Relaxed structures from a DFT study of the reaction Ge2H6(g) + Cl* → GeH3* + GeH3Cl(g) (exchange with a surface group; the two bonds swap partners) at a surface Ge atom next to Si on Cl-covered Si(001)-2×1

They can include metastable forms and reference structures, such as a clean host or a free molecule. Learned potentials proposed many of the starting structures, and made any amorphous part.

A slab (Cl16Ge3H38Si111), relaxed in r2SCAN+rVV10 with the first 64 atoms held:
168
Lattice="15.3748 0 0 0 15.3748 0 0 0 27.5" pbc="T T F"
H 1.922 0.789 6
H 5.766 0.789 6
H 9.609 0.789 6
H 13.453 0.789 6
H 1.922 3.055 6
H 5.766 3.055 6
H 9.609 3.055 6
H 13.453 3.055 6
H 1.922 4.633 6
H 5.766 4.633 6
H 9.609 4.633 6
H 13.453 4.633 6
H 1.922 6.899 6
H 5.766 6.899 6
H 9.609 6.899 6
H 13.453 6.899 6
H 1.922 8.476 6
H 5.766 8.476 6
H 9.609 8.476 6
H 13.453 8.476 6
H 1.922 10.742 6
H 5.766 10.742 6
H 9.609 10.742 6
H 13.453 10.742 6
H 1.922 12.32 6
H 5.766 12.32 6
H 9.609 12.32 6
H 13.453 12.32 6
H 1.922 14.586 6
H 5.766 14.586 6
H 9.609 14.586 6
H 13.453 14.586 6
Si 1.922 1.922 6.968
Si 5.766 1.922 6.968
Si 9.609 1.922 6.968
Si 13.453 1.922 6.968
Si 1.922 5.766 6.968
Si 5.766 5.766 6.968
Si 9.609 5.766 6.968
Si 13.453 5.766 6.968
Si 1.922 9.609 6.968
Si 5.766 9.609 6.968
Si 9.609 9.609 6.968
Si 13.453 9.609 6.968
Si 1.922 13.453 6.968
Si 5.766 13.453 6.968
Si 9.609 13.453 6.968
Si 13.453 13.453 6.968
Si 0 1.922 8.327
Si 3.844 1.922 8.327
Si 7.687 1.922 8.327
Si 11.531 1.922 8.327
Si 0 5.766 8.327
Si 3.844 5.766 8.327
Si 7.687 5.766 8.327
Si 11.531 5.766 8.327
Si 0 9.609 8.327
Si 3.844 9.609 8.327
Si 7.687 9.609 8.327
Si 11.531 9.609 8.327
Si 0 13.453 8.327
Si 3.844 13.453 8.327
Si 7.687 13.453 8.327
Si 11.531 13.453 8.327
Si 3.874 0 9.684
Si 7.657 0 9.685
Si 11.562 0 9.684
Si 15.344 0 9.684
Si 3.873 3.843 9.683
Si 7.657 3.844 9.684
Si 11.563 3.843 9.683
Si 15.345 3.843 9.683
Si 3.874 7.687 9.685
Si 7.657 7.687 9.685
Si 11.559 7.687 9.686
Si 15.343 7.687 9.684
Si 3.873 11.532 9.683
Si 7.657 11.531 9.684
Si 11.563 11.532 9.683
Si 15.345 11.532 9.683
Si 1.922 0 10.964
Si 9.61 0 10.965
Si 1.922 3.843 10.964
Si 9.612 3.842 10.963
Si 1.921 7.687 10.965
Si 9.606 7.687 10.969
Si 1.922 11.531 10.964
Si 9.612 11.533 10.963
Si 5.765 0 11.119
Si 13.453 0 11.119
Si 5.764 3.841 11.116
Si 13.454 3.842 11.117
Si 5.766 7.688 11.121
Si 13.452 7.687 11.12
Si 5.764 11.534 11.116
Si 13.455 11.533 11.117
Si 1.922 1.922 12.287
Si 9.611 1.921 12.288
Si 1.921 5.765 12.287
Si 9.607 5.761 12.288
Si 1.921 9.609 12.287
Si 9.608 9.614 12.288
Si 1.922 13.453 12.287
Si 9.61 13.453 12.288
Si 5.765 1.921 12.517
Si 13.453 1.922 12.517
Si 5.758 5.761 12.513
Si 13.454 5.762 12.514
Si 5.759 9.614 12.513
Si 13.455 9.612 12.514
Si 5.765 13.453 12.518
Si 13.454 13.453 12.516
Si 0.093 1.922 13.768
Si 3.75 1.922 13.769
Si 7.78 1.916 13.767
Si 11.439 1.922 13.77
Si 7.771 5.727 13.758
Si 0.092 5.765 13.768
Si 3.748 5.765 13.769
Si 11.441 5.758 13.766
Si 0.093 9.61 13.769
Si 3.748 9.61 13.769
Si 7.772 9.648 13.759
Si 11.442 9.617 13.767
Si 0.093 13.453 13.768
Si 3.75 13.453 13.768
Si 7.78 13.458 13.769
Si 11.439 13.454 13.768
Si 0.712 0 14.981
Si 3.131 0 14.982
Si 8.401 0 14.982
Si 10.82 0 14.983
Si 0.711 3.843 14.982
Si 3.13 3.843 14.983
Si 8.398 3.827 14.988
Si 10.817 3.841 14.988
Si 0.712 7.687 14.981
Si 3.131 7.687 14.983
Ge 8.413 7.687 14.977
Si 10.873 7.687 14.986
Si 0.712 11.531 14.983
Si 3.132 11.532 14.983
Si 8.401 11.546 14.991
Si 10.821 11.535 14.985
Cl 0.007 -0.001 16.915
Cl 3.836 0 16.916
Cl 7.696 -0.001 16.916
Cl 11.523 0 16.917
Cl 0.003 3.843 16.915
Cl 3.834 3.844 16.917
Cl 7.692 3.837 16.919
Cl 11.516 3.852 16.924
Cl 0.016 7.686 16.918
Cl 3.83 7.688 16.917
Cl 11.603 7.681 16.906
Cl 0.008 11.53 16.917
Cl 3.837 11.531 16.916
Cl 7.703 11.53 16.925
Cl 11.531 11.533 16.917
Cl 7.645 7.69 17.003
H 9.877 9.592 18.901
H 9.407 5.762 18.958
H 11.55 6.45 19.985
Ge 10.031 6.543 20.107
Ge 9.328 8.839 20.105
H 7.806 8.936 20.084
H 9.623 5.886 21.422
H 9.831 9.523 21.374

A slab (Cl16Ge3H38Si111), relaxed in r2SCAN+rVV10 with the first 64 atoms held:
168
Lattice="15.3748 0 0 0 15.3748 0 0 0 27.5" pbc="T T F"
H 1.922 0.789 6
H 5.766 0.789 6
H 9.609 0.789 6
H 13.453 0.789 6
H 1.922 3.055 6
H 5.766 3.055 6
H 9.609 3.055 6
H 13.453 3.055 6
H 1.922 4.633 6
H 5.766 4.633 6
H 9.609 4.633 6
H 13.453 4.633 6
H 1.922 6.899 6
H 5.766 6.899 6
H 9.609 6.899 6
H 13.453 6.899 6
H 1.922 8.476 6
H 5.766 8.476 6
H 9.609 8.476 6
H 13.453 8.476 6
H 1.922 10.742 6
H 5.766 10.742 6
H 9.609 10.742 6
H 13.453 10.742 6
H 1.922 12.32 6
H 5.766 12.32 6
H 9.609 12.32 6
H 13.453 12.32 6
H 1.922 14.586 6
H 5.766 14.586 6
H 9.609 14.586 6
H 13.453 14.586 6
Si 1.922 1.922 6.968
Si 5.766 1.922 6.968
Si 9.609 1.922 6.968
Si 13.453 1.922 6.968
Si 1.922 5.766 6.968
Si 5.766 5.766 6.968
Si 9.609 5.766 6.968
Si 13.453 5.766 6.968
Si 1.922 9.609 6.968
Si 5.766 9.609 6.968
Si 9.609 9.609 6.968
Si 13.453 9.609 6.968
Si 1.922 13.453 6.968
Si 5.766 13.453 6.968
Si 9.609 13.453 6.968
Si 13.453 13.453 6.968
Si 0 1.922 8.327
Si 3.844 1.922 8.327
Si 7.687 1.922 8.327
Si 11.531 1.922 8.327
Si 0 5.766 8.327
Si 3.844 5.766 8.327
Si 7.687 5.766 8.327
Si 11.531 5.766 8.327
Si 0 9.609 8.327
Si 3.844 9.609 8.327
Si 7.687 9.609 8.327
Si 11.531 9.609 8.327
Si 0 13.453 8.327
Si 3.844 13.453 8.327
Si 7.687 13.453 8.327
Si 11.531 13.453 8.327
Si 3.874 0 9.684
Si 7.657 0 9.684
Si 11.563 0 9.684
Si 15.344 0 9.684
Si 3.873 3.843 9.682
Si 7.658 3.844 9.685
Si 11.564 3.843 9.682
Si 15.345 3.844 9.684
Si 3.874 7.687 9.685
Si 7.657 7.687 9.685
Si 11.56 7.687 9.687
Si 15.343 7.687 9.685
Si 3.873 11.532 9.682
Si 7.658 11.531 9.685
Si 11.563 11.532 9.683
Si 15.345 11.532 9.684
Si 1.922 0 10.965
Si 9.611 0 10.963
Si 1.922 3.844 10.965
Si 9.613 3.841 10.963
Si 1.921 7.687 10.965
Si 9.607 7.687 10.969
Si 1.921 11.531 10.965
Si 9.612 11.531 10.964
Si 5.765 0 11.118
Si 13.453 0 11.119
Si 5.763 3.84 11.115
Si 13.454 3.843 11.118
Si 5.766 7.687 11.12
Si 13.452 7.688 11.121
Si 5.763 11.534 11.115
Si 13.454 11.532 11.118
Si 1.923 1.922 12.287
Si 9.611 1.921 12.287
Si 1.922 5.766 12.288
Si 9.611 5.76 12.288
Si 1.92 9.609 12.287
Si 9.609 9.612 12.29
Si 1.922 13.453 12.287
Si 9.611 13.453 12.286
Si 5.764 1.921 12.516
Si 13.454 1.922 12.517
Si 5.757 5.76 12.511
Si 13.454 5.763 12.516
Si 5.757 9.614 12.511
Si 13.453 9.612 12.517
Si 5.764 13.454 12.516
Si 13.453 13.453 12.517
Si 0.093 1.922 13.767
Si 3.751 1.922 13.77
Si 7.78 1.915 13.766
Si 11.439 1.921 13.769
Si 7.771 5.725 13.752
Si 0.093 5.765 13.769
Si 3.749 5.767 13.772
Si 11.442 5.76 13.773
Si 0.093 9.61 13.769
Si 3.748 9.61 13.769
Si 7.769 9.648 13.755
Si 11.441 9.615 13.773
Si 0.093 13.453 13.768
Si 3.75 13.453 13.769
Si 7.78 13.46 13.764
Si 11.439 13.453 13.769
Si 0.712 0 14.981
Si 3.131 0 14.983
Si 8.4 -0.001 14.98
Si 10.819 0 14.982
Si 0.711 3.843 14.982
Si 3.131 3.844 14.984
Si 8.398 3.827 14.987
Si 10.818 3.839 14.987
Si 0.713 7.688 14.982
Si 3.133 7.689 14.987
Ge 8.409 7.685 14.969
Si 10.867 7.687 14.997
Si 0.712 11.532 14.983
Si 3.132 11.532 14.984
Si 8.396 11.547 14.984
Si 10.816 11.535 14.987
Cl 0.006 0 16.915
Cl 3.832 0 16.918
Cl 11.52 -0.001 16.918
Cl 0.004 3.843 16.915
Cl 3.833 3.847 16.919
Cl 7.691 3.834 16.917
Cl 11.52 3.84 16.921
Cl 0.008 7.686 16.916
Cl 3.834 7.698 16.92
Cl 11.551 7.689 16.933
Cl 0.005 11.531 16.916
Cl 3.839 11.527 16.917
Cl 7.681 11.532 16.911
Cl 11.514 11.533 16.923
Cl 7.693 15.371 16.913
Cl 7.633 7.655 16.993
H 9.459 9.838 19.007
H 5.945 10.131 19.118
H 5.887 7.723 19.66
H 9.357 7.577 20.002
Ge 8.862 9.012 20.138
Ge 6.453 9.072 20.091
H 5.906 9.396 21.478
H 9.367 9.573 21.464

A slab (Cl15Ge2H35Si111), relaxed in r2SCAN+rVV10 with the first 64 atoms held:
163
Lattice="15.3748 0 0 0 15.3748 0 0 0 27.5" pbc="T T F"
H 1.922 0.789 6
H 5.766 0.789 6
H 9.609 0.789 6
H 13.453 0.789 6
H 1.922 3.055 6
H 5.766 3.055 6
H 9.609 3.055 6
H 13.453 3.055 6
H 1.922 4.633 6
H 5.766 4.633 6
H 9.609 4.633 6
H 13.453 4.633 6
H 1.922 6.899 6
H 5.766 6.899 6
H 9.609 6.899 6
H 13.453 6.899 6
H 1.922 8.476 6
H 5.766 8.476 6
H 9.609 8.476 6
H 13.453 8.476 6
H 1.922 10.742 6
H 5.766 10.742 6
H 9.609 10.742 6
H 13.453 10.742 6
H 1.922 12.32 6
H 5.766 12.32 6
H 9.609 12.32 6
H 13.453 12.32 6
H 1.922 14.586 6
H 5.766 14.586 6
H 9.609 14.586 6
H 13.453 14.586 6
Si 1.922 1.922 6.968
Si 5.766 1.922 6.968
Si 9.609 1.922 6.968
Si 13.453 1.922 6.968
Si 1.922 5.766 6.968
Si 5.766 5.766 6.968
Si 9.609 5.766 6.968
Si 13.453 5.766 6.968
Si 1.922 9.609 6.968
Si 5.766 9.609 6.968
Si 9.609 9.609 6.968
Si 13.453 9.609 6.968
Si 1.922 13.453 6.968
Si 5.766 13.453 6.968
Si 9.609 13.453 6.968
Si 13.453 13.453 6.968
Si 0 1.922 8.327
Si 3.844 1.922 8.327
Si 7.687 1.922 8.327
Si 11.531 1.922 8.327
Si 0 5.766 8.327
Si 3.844 5.766 8.327
Si 7.687 5.766 8.327
Si 11.531 5.766 8.327
Si 0 9.609 8.327
Si 3.844 9.609 8.327
Si 7.687 9.609 8.327
Si 11.531 9.609 8.327
Si 0 13.453 8.327
Si 3.844 13.453 8.327
Si 7.687 13.453 8.327
Si 11.531 13.453 8.327
Si 3.872 0 9.682
Si 7.657 0 9.684
Si 11.564 0 9.682
Si 15.344 0 9.684
Si 3.877 3.845 9.685
Si 7.658 3.843 9.684
Si 11.563 3.843 9.682
Si 15.346 3.843 9.683
Si 3.876 7.688 9.686
Si 7.657 7.687 9.686
Si 11.557 7.688 9.686
Si 15.342 7.687 9.684
Si 3.877 11.53 9.686
Si 7.657 11.531 9.684
Si 11.56 11.531 9.684
Si 15.344 11.532 9.682
Si 1.921 0.001 10.964
Si 9.612 -0.001 10.96
Si 1.923 3.845 10.964
Si 9.612 3.844 10.961
Si 1.921 7.688 10.963
Si 9.605 7.688 10.972
Si 1.922 11.533 10.962
Si 9.607 11.528 10.966
Si 5.763 0 11.116
Si 13.452 0 11.119
Si 5.769 3.848 11.122
Si 13.454 3.841 11.114
Si 5.767 7.687 11.124
Si 13.449 7.688 11.118
Si 5.769 11.527 11.124
Si 13.453 11.534 11.115
Si 1.922 1.923 12.287
Si 9.613 1.921 12.28
Si 1.921 5.767 12.287
Si 9.604 5.76 12.287
Si 1.917 9.611 12.284
Si 9.595 9.611 12.296
Si 1.921 13.454 12.287
Si 9.611 13.453 12.282
Si 5.762 1.921 12.512
Si 13.451 1.923 12.515
Si 5.774 5.769 12.526
Si 13.45 5.761 12.51
Si 5.775 9.606 12.53
Si 13.449 9.614 12.51
Si 5.763 13.453 12.513
Si 13.452 13.453 12.515
Si 0.092 1.922 13.765
Si 3.75 1.923 13.769
Si 7.78 1.912 13.754
Si 11.437 1.924 13.769
Si 0.088 5.764 13.763
Si 3.752 5.767 13.768
Si 7.79 5.769 13.78
Si 11.437 5.759 13.761
Si 0.086 9.612 13.764
Si 3.749 9.612 13.762
Si 7.784 9.6 13.801
Si 11.435 9.617 13.758
Si 0.091 13.453 13.767
Si 3.75 13.453 13.768
Si 7.78 13.459 13.758
Si 11.437 13.453 13.768
Si 0.711 0.001 14.98
Si 3.13 0.001 14.98
Si 8.401 0 14.975
Si 10.819 0.001 14.979
Si 0.708 3.844 14.979
Si 3.127 3.846 14.981
Si 8.388 3.831 14.961
Si 10.808 3.844 14.982
Si 0.702 7.688 14.974
Si 3.117 7.692 14.968
Si 10.849 7.69 14.967
Si 0.708 11.531 14.98
Si 3.128 11.531 14.979
Si 8.392 11.543 14.972
Si 10.813 11.533 14.982
Ge 8.399 7.676 15.112
Cl 0.007 0.002 16.915
Cl 3.833 -0.001 16.915
Cl 7.694 0.002 16.909
Cl 11.52 0.003 16.915
Cl -0.001 3.843 16.912
Cl 7.648 3.812 16.89
Cl 3.824 3.856 16.92
Cl 11.49 3.855 16.926
Cl 0.03 7.686 16.919
Cl 3.785 7.715 16.919
Cl 11.672 7.706 16.864
Cl 0.006 11.532 16.916
Cl 3.83 11.525 16.916
Cl 11.503 11.53 16.923
Cl 7.675 11.572 16.908
Ge 7.931 7.509 17.492
H 6.495 7.07 17.717
H 8.901 6.463 18.015
H 8.208 8.859 18.132
